Relaxed structures: P-3m1 Ag2F(10-10) on P31c Si3N4(10-10)

5 cells of Ag2F(10-10) on 2 of Si3N4(10-10), with [0001] along [0001]; the film is strained by +4.3% and −1.8% in the plane and −0.8% along its normal. The learned potential PET-MAD placed the film on the substrate, for up to three pairs of terminations. DFT then relaxed up to 6 Å on each side of the interface, with the rest of the substrate held and the rest of the film rigid, and the same atoms of each slab alone.

The interface (50 Ag, 25 F, 96 N and 72 Si atoms), relaxed in r2SCAN+rVV10:
243
Lattice="5.6136 0 0 0 15.4883 0 0 0 46.08" pbc="T T F"
Si 5.57 0.753 6.934
Si 5.57 8.497 6.934
N 1.598 1.053 7.076
N 1.598 8.797 7.076
N 2.188 3.832 7.21
N 2.188 11.576 7.21
N 4.275 1.631 7.406
N 0.08 6.882 7.425
N 4.275 9.376 7.406
N 0.08 14.626 7.425
Si 2.639 2.337 7.558
Si 2.639 10.081 7.558
N 2.951 6.314 7.782
N 2.951 14.058 7.782
Si 1.681 7.311 8.036
Si 1.681 15.055 8.036
Si 2.659 4.718 8.525
Si 4.455 6.425 8.545
Si 2.659 12.462 8.525
Si 4.455 14.169 8.545
Si 4.406 1.581 9.224
N 4.346 4.861 9.221
Si 4.406 9.325 9.224
N 4.346 12.605 9.221
N 2.893 2.305 9.375
N 2.893 10.049 9.375
N 0.167 2.429 9.713
N 1.585 7.73 9.706
N 4.462 7.704 9.719
N 0.167 10.174 9.713
N 4.462 15.448 9.719
N 1.585 15.474 9.706
N 1.467 4.974 9.839
N 1.467 12.718 9.839
Si 1.6 1.611 10.237
Si 5.582 4.106 10.15
Si 1.6 9.356 10.237
Si 5.582 11.85 10.15
Si 1.617 6.413 10.789
Si 1.617 14.157 10.789
Si 4.442 7.4 11.392
Si 4.442 15.145 11.392
N 0.223 6.506 11.811
N 3.018 6.502 11.788
N 0.223 14.25 11.811
N 3.018 14.246 11.788
N 5.298 3.872 11.883
N 5.298 11.616 11.883
N 1.53 1.687 11.958
N 1.53 9.431 11.958
N 4.337 1.158 12.263
N 4.337 8.902 12.263
Si 5.612 2.301 12.534
Si 5.612 10.045 12.534
Si 5.612 5.221 12.918
Si 5.612 12.966 12.918
Si 2.806 1.349 13.083
Si 2.806 9.093 13.083
Si 2.806 6.173 13.467
Si 2.806 13.917 13.467
N 1.53 5.03 13.738
N 1.53 12.774 13.738
N 4.337 5.559 14.043
N 4.337 13.303 14.043
N 2.491 0 14.118
N 2.491 7.744 14.118
N 3.025 2.628 14.241
N 0.218 2.664 14.22
N 0.218 10.409 14.22
N 3.025 10.372 14.241
Si 1.64 3.558 14.654
Si 1.64 11.303 14.654
Si 4.447 2.557 15.232
Si 4.447 10.301 15.232
Si 2.806 0.222 15.804
Si 4.447 5.501 15.776
Si 2.806 7.966 15.804
Si 4.447 13.245 15.776
N 4.337 1.028 16.049
N 4.337 8.772 16.049
N 3.025 6.324 16.333
N 3.025 14.068 16.333
N 1.644 3.872 16.354
N 4.45 3.872 16.354
N 0.218 6.324 16.375
N 1.644 11.616 16.354
N 4.45 11.616 16.354
N 0.218 14.068 16.375
N 1.53 1.028 16.659
N 1.53 8.772 16.659
Si 5.612 0.222 16.903
Si 1.64 5.501 16.932
Si 5.612 7.966 16.903
Si 1.64 13.245 16.932
Si 1.64 2.557 17.475
Si 1.64 10.301 17.475
Si 4.447 3.558 18.053
Si 4.447 11.303 18.053
N 0.218 2.628 18.467
N 3.025 2.664 18.488
N 0.218 10.372 18.467
N 3.025 10.409 18.488
N 5.298 0 18.589
N 5.298 7.744 18.589
N 1.53 5.559 18.665
N 1.53 13.303 18.665
N 4.337 5.03 18.97
N 4.337 12.774 18.97
Si 5.612 6.173 19.24
Si 5.612 13.917 19.24
Si 5.612 1.349 19.624
Si 5.612 9.093 19.624
Si 2.806 5.221 19.79
Si 2.806 12.966 19.79
Si 2.806 2.301 20.174
Si 2.806 10.045 20.174
N 1.53 1.158 20.444
N 1.53 8.902 20.444
N 4.361 1.731 20.756
N 4.361 9.468 20.752
N 2.51 3.887 20.863
N 0.211 6.505 20.922
N 3.031 6.511 20.904
N 2.507 11.627 20.857
N 0.21 14.25 20.918
N 3.033 14.251 20.905
Si 1.635 7.403 21.328
Si 1.635 15.146 21.328
Si 4.424 6.424 21.923
Si 4.427 14.181 21.929
Si 4.436 1.647 22.488
Si 4.432 9.393 22.475
Si 2.776 4.107 22.587
Si 2.78 11.872 22.577
N 4.271 4.997 22.91
N 4.284 12.727 22.888
N 4.408 0.016 23.002
N 2.997 2.448 23.027
N 1.649 7.709 23.002
N 4.405 7.755 22.992
N 3.003 10.199 23.006
N 1.642 15.446 22.988
N 0.123 10.087 23.347
N 0.125 2.348 23.357
N 1.543 4.899 23.518
Si 1.658 9.329 23.53
N 1.552 12.641 23.516
Si 1.655 1.555 23.564
Si 5.505 12.462 24.147
Si 5.496 4.688 24.16
Si 1.65 6.469 24.216
Si 1.665 14.229 24.23
Si 4.432 7.346 24.657
Si 4.405 15.088 24.684
N 0.097 14.056 24.949
N 0.106 6.322 24.986
Si 5.525 10.014 25.134
Si 5.522 2.236 25.159
N 1.482 1.519 25.291
N 2.885 6.902 25.32
N 1.522 9.35 25.285
N 2.886 14.666 25.3
N 5.084 3.78 25.508
N 5.112 11.551 25.539
N 4.402 8.815 25.625
N 4.42 1.03 25.69
Si 2.752 8.489 26.02
Si 2.738 0.825 26.23
Ag 5.19 13.171 27.229
F 2.835 2.145 27.337
Ag 5.363 6.65 27.405
Ag 4.862 3.878 27.637
F 2.627 8.524 27.621
F 2.444 15.385 27.591
Ag 5.264 0.582 27.764
Ag 4.899 10.383 27.784
F 3.109 5.455 28.413
F 2.976 11.652 28.351
Ag 1.545 3.872 29.12
Ag 1.541 13.259 29.111
Ag 1.585 6.928 29.347
Ag 1.491 10.177 29.345
Ag 1.545 0.94 29.562
Ag 5.02 8.483 29.875
Ag 4.963 2.456 30.034
Ag 4.973 5.445 30.023
Ag 5.015 14.629 30.021
Ag 4.953 11.788 30.103
F 3.42 0.784 30.838
F 3.24 3.88 30.921
F 3.33 7.085 30.912
F 3.335 10.042 30.851
F 3.196 13.27 30.895
Ag 1.58 5.465 31.79
Ag 1.589 8.582 31.779
Ag 1.589 11.674 31.793
Ag 1.578 14.756 31.837
Ag 1.561 2.436 31.865
Ag 5.074 0.837 32.621
Ag 5.035 3.973 32.634
Ag 5.076 7.046 32.603
Ag 5.064 10.123 32.58
Ag 5.053 13.223 32.639
F 3.382 2.411 33.469
F 3.382 5.509 33.469
F 3.382 8.606 33.469
F 3.382 11.704 33.469
F 3.382 14.802 33.469
Ag 1.669 0.817 34.33
Ag 1.669 3.914 34.33
Ag 1.669 7.012 34.33
Ag 1.669 10.11 34.33
Ag 1.669 13.207 34.33
Ag 5.116 2.378 35.177
Ag 5.116 5.475 35.177
Ag 5.116 8.573 35.177
Ag 5.116 11.671 35.177
Ag 5.116 14.768 35.177
F 3.607 0.823 36.216
F 3.607 3.92 36.216
F 3.607 7.018 36.216
F 3.607 10.116 36.216
F 3.607 13.213 36.216
Ag 1.782 2.368 36.742
Ag 1.782 5.466 36.742
Ag 1.782 8.563 36.742
Ag 1.782 11.661 36.742
Ag 1.782 14.759 36.742
Ag 5.445 0.818 37.961
Ag 5.445 3.916 37.961
Ag 5.445 7.014 37.961
Ag 5.445 10.111 37.961
Ag 5.445 13.209 37.961
Ag 2.353 0.821 38.994
Ag 2.353 3.918 38.994
Ag 2.353 7.016 38.994
Ag 2.353 10.114 38.994
Ag 2.353 13.212 38.994
F 4.088 2.364 39.144
F 4.088 5.462 39.144
F 4.088 8.559 39.144
F 4.088 11.657 39.144
F 4.088 14.755 39.144

The strained slab of P-3m1 Ag2F(10-10) alone (50 Ag and 25 F atoms), relaxed in r2SCAN+rVV10:
75
Lattice="5.6136 0 0 0 15.4883 0 0 0 25.6" pbc="T T F"
F 2.603 2.394 7.138
F 2.603 5.491 7.138
F 2.603 8.589 7.138
F 2.603 11.687 7.138
F 2.603 14.784 7.138
Ag 4.344 0.845 7.299
Ag 4.344 3.942 7.299
Ag 4.344 7.04 7.299
Ag 4.344 10.138 7.299
Ag 4.344 13.235 7.299
Ag 1.257 0.845 8.334
Ag 1.257 3.943 8.334
Ag 1.257 7.04 8.334
Ag 1.257 10.138 8.334
Ag 1.257 13.236 8.334
Ag 4.909 2.394 9.534
Ag 4.909 5.492 9.534
Ag 4.909 8.589 9.534
Ag 4.909 11.687 9.534
Ag 4.909 14.785 9.534
F 3.093 0.841 10.09
F 3.093 3.939 10.09
F 3.093 7.036 10.09
F 3.093 10.134 10.09
F 3.093 13.232 10.09
Ag 1.561 2.388 11.087
Ag 1.561 5.486 11.087
Ag 1.561 8.583 11.087
Ag 1.561 11.681 11.087
Ag 1.561 14.779 11.087
Ag 5.046 0.846 11.956
Ag 5.046 3.944 11.956
Ag 5.046 7.042 11.956
Ag 5.046 10.139 11.956
Ag 5.046 13.237 11.956
F 3.368 2.413 12.784
F 3.368 5.51 12.784
F 3.368 8.608 12.784
F 3.368 11.706 12.784
F 3.368 14.803 12.784
Ag 1.656 0.818 13.646
Ag 1.656 3.916 13.646
Ag 1.656 7.013 13.646
Ag 1.656 10.111 13.646
Ag 1.656 13.209 13.646
Ag 5.102 2.379 14.493
Ag 5.102 5.477 14.493
Ag 5.102 8.574 14.493
Ag 5.102 11.672 14.493
Ag 5.102 14.77 14.493
F 3.593 0.824 15.531
F 3.593 3.922 15.531
F 3.593 7.02 15.531
F 3.593 10.117 15.531
F 3.593 13.215 15.531
Ag 1.769 2.37 16.058
Ag 1.769 5.467 16.058
Ag 1.769 8.565 16.058
Ag 1.769 11.663 16.058
Ag 1.769 14.76 16.058
Ag 5.431 0.82 17.276
Ag 5.431 3.918 17.276
Ag 5.431 7.015 17.276
Ag 5.431 10.113 17.276
Ag 5.431 13.211 17.276
Ag 2.339 0.823 18.309
Ag 2.339 3.92 18.309
Ag 2.339 7.018 18.309
Ag 2.339 10.116 18.309
Ag 2.339 13.213 18.309
F 4.074 2.365 18.459
F 4.074 5.463 18.459
F 4.074 8.561 18.459
F 4.074 11.659 18.459
F 4.074 14.756 18.459

The interface (50 Ag, 25 F, 96 N and 72 Si atoms), relaxed in r2SCAN+rVV10:
243
Lattice="5.6136 0 0 0 15.4883 0 0 0 48" pbc="T T F"
N 0.843 6.242 7.41
N 0.843 13.987 7.41
N 1.518 1.291 7.593
N 1.518 9.035 7.593
N 2.784 3.973 7.991
N 2.784 11.717 7.991
Si 0.678 0.008 8.101
Si 0.678 7.752 8.101
Si 1.839 5.329 8.293
Si 1.839 13.073 8.293
Si 1.753 2.566 8.602
Si 1.753 10.31 8.602
Si 4.159 3.574 9.26
Si 4.159 11.318 9.26
N 0.137 2.799 9.498
N 0.137 10.543 9.498
N 5.445 0 9.643
N 5.445 7.744 9.643
N 3.015 2.407 9.8
N 3.015 10.151 9.8
N 1.544 5.553 9.966
N 1.544 13.297 9.966
N 4.273 5.07 10.165
N 4.273 12.814 10.165
Si 5.596 6.179 10.42
Si 5.596 13.924 10.42
Si 5.58 1.431 10.688
Si 5.58 9.175 10.688
Si 2.796 5.232 11.083
Si 2.796 12.976 11.083
Si 2.785 2.238 11.45
Si 2.785 9.982 11.45
N 1.443 1.181 11.662
N 1.443 8.926 11.662
N 4.348 1.651 11.949
N 4.348 9.395 11.949
N 2.494 3.848 12.054
N 0.181 6.541 12.108
N 2.494 11.592 12.054
N 0.181 14.285 12.108
N 2.994 6.516 12.203
N 2.994 14.26 12.203
Si 1.587 7.454 12.564
Si 1.587 15.198 12.564
Si 4.447 6.429 13.15
Si 4.447 14.173 13.15
Si 4.447 1.629 13.693
Si 2.806 4.094 13.722
Si 4.447 9.373 13.693
Si 2.806 11.838 13.722
N 4.337 4.9 13.966
N 4.337 12.644 13.966
N 1.644 0 14.271
N 4.45 0 14.271
N 0.218 2.452 14.292
N 3.025 2.452 14.25
N 1.644 7.744 14.271
N 4.45 7.744 14.271
N 0.218 10.196 14.292
N 3.025 10.196 14.25
N 1.53 4.9 14.576
N 1.53 12.644 14.576
Si 1.64 1.629 14.849
Si 5.612 4.094 14.821
Si 1.64 9.373 14.849
Si 5.612 11.838 14.821
Si 1.64 6.429 15.393
Si 1.64 14.173 15.393
Si 4.447 7.431 15.971
Si 4.447 15.175 15.971
N 0.218 6.5 16.384
N 3.025 6.536 16.405
N 0.218 14.244 16.384
N 3.025 14.281 16.405
N 5.298 3.872 16.507
N 5.298 11.616 16.507
N 1.53 1.687 16.582
N 1.53 9.431 16.582
N 4.337 1.158 16.887
N 4.337 8.902 16.887
Si 5.612 2.301 17.158
Si 5.612 10.045 17.158
Si 5.612 5.221 17.542
Si 5.612 12.966 17.542
Si 2.806 1.349 17.707
Si 2.806 9.093 17.707
Si 2.806 6.173 18.091
Si 2.806 13.917 18.091
N 1.53 5.03 18.362
N 1.53 12.774 18.362
N 2.491 0 18.742
N 4.337 5.559 18.667
N 2.491 7.744 18.742
N 4.337 13.303 18.667
N 0.218 2.664 18.844
N 0.218 10.409 18.844
N 3.025 2.628 18.865
N 3.025 10.372 18.865
Si 1.64 3.558 19.278
Si 1.64 11.303 19.278
Si 4.447 2.557 19.856
Si 4.447 10.301 19.856
Si 2.806 0.222 20.428
Si 4.447 5.501 20.4
Si 2.806 7.966 20.428
Si 4.447 13.245 20.4
N 4.337 1.028 20.673
N 4.337 8.772 20.673
N 1.644 3.872 20.978
N 4.45 3.872 20.978
N 0.218 6.324 20.999
N 3.025 6.324 20.957
N 1.644 11.616 20.978
N 4.45 11.616 20.978
N 0.218 14.068 20.999
N 3.025 14.068 20.957
N 1.53 1.028 21.283
N 1.53 8.772 21.283
Si 5.612 0.222 21.527
Si 5.612 7.966 21.527
Si 1.64 5.501 21.556
Si 1.64 13.245 21.556
Si 1.618 2.557 22.107
Si 1.636 10.304 22.082
Si 4.432 3.566 22.682
Si 4.444 11.319 22.668
N 0.187 2.619 23.104
N 2.999 2.69 23.121
N 0.21 10.376 23.066
N 3.027 10.411 23.08
N 5.296 7.731 23.209
N 5.284 15.481 23.215
N 1.574 5.56 23.301
N 1.521 13.288 23.286
N 4.356 5.038 23.605
N 4.321 12.765 23.595
Si 0.034 6.157 23.857
Si 5.603 13.904 23.873
Si 5.604 9.098 24.201
Si 5.571 1.332 24.27
Si 2.794 12.98 24.434
Si 2.851 5.251 24.471
Si 2.798 10.098 24.749
Si 2.758 2.338 24.799
N 1.541 8.926 24.983
N 1.494 1.18 25.066
N 4.343 9.479 25.331
N 4.271 1.671 25.408
N 2.566 3.896 25.515
N 0.314 6.51 25.523
N 2.457 11.606 25.463
N 0.217 14.238 25.546
N 3.05 14.274 25.541
N 3.131 6.607 25.593
Si 1.688 7.462 25.858
Si 1.632 15.16 25.994
Si 4.603 6.455 26.643
Si 4.46 14.083 26.611
Si 4.247 9.187 27.01
Si 4.043 1.352 27.088
Si 2.899 11.692 27.143
Si 3.07 4.07 27.179
N 4.412 5.018 27.43
N 4.274 12.607 27.397
N 4.92 7.831 27.663
N 3.082 10.081 27.742
N 4.575 15.414 27.726
N 3.194 2.517 27.898
F 1.806 4.791 27.902
F 1.656 12.334 27.959
Ag 1.393 8.599 28.05
Ag 1.451 0.004 28.343
Ag 5.23 11.862 29.219
Ag 5.43 4.96 29.329
Ag 1.27 2.621 29.601
F 1.609 6.903 29.826
F 1.219 10.015 29.825
Ag 4.095 14.496 29.79
Ag 4.087 2.37 30.023
F 2.268 0.507 30.34
Ag 3.147 5.255 30.747
Ag 3.177 8.464 30.656
Ag 3.067 11.566 30.77
Ag 5.392 6.915 31.424
Ag 0.088 0.658 31.498
Ag 5.284 9.989 31.515
Ag 5.38 13.08 31.666
Ag 5.512 3.793 31.763
F 1.382 8.442 32.419
F 1.401 11.487 32.432
F 1.689 2.283 32.479
F 1.492 5.399 32.471
F 1.53 14.471 32.454
Ag 3.287 0.604 32.851
Ag 3.188 6.922 33.164
Ag 3.128 9.933 33.214
Ag 3.214 3.784 33.29
Ag 3.167 13.071 33.268
Ag 5.316 2.148 34.066
Ag 5.303 5.373 34.112
Ag 5.293 8.435 34.075
Ag 5.284 11.5 34.121
Ag 5.31 14.658 34.086
F 1.384 0.693 34.921
F 1.384 3.79 34.921
F 1.384 6.888 34.921
F 1.384 9.986 34.921
F 1.384 13.083 34.921
Ag 3.097 2.196 35.782
Ag 3.097 5.294 35.782
Ag 3.097 8.391 35.782
Ag 3.097 11.489 35.782
Ag 3.097 14.587 35.782
Ag 5.264 0.659 36.629
Ag 5.264 3.757 36.629
Ag 5.264 6.855 36.629
Ag 5.264 9.952 36.629
Ag 5.264 13.05 36.629
F 1.159 2.202 37.668
F 1.159 5.3 37.668
F 1.159 8.398 37.668
F 1.159 11.495 37.668
F 1.159 14.593 37.668
Ag 2.984 0.65 38.194
Ag 2.984 3.747 38.194
Ag 2.984 6.845 38.194
Ag 2.984 9.943 38.194
Ag 2.984 13.04 38.194
Ag 4.936 2.198 39.413
Ag 4.936 5.295 39.413
Ag 4.936 8.393 39.413
Ag 4.936 11.491 39.413
Ag 4.936 14.588 39.413
Ag 2.413 2.2 40.446
Ag 2.413 5.298 40.446
Ag 2.413 8.396 40.446
Ag 2.413 11.493 40.446
Ag 2.413 14.591 40.446
F 0.679 0.646 40.596
F 0.679 3.743 40.596
F 0.679 6.841 40.596
F 0.679 9.939 40.596
F 0.679 13.036 40.596
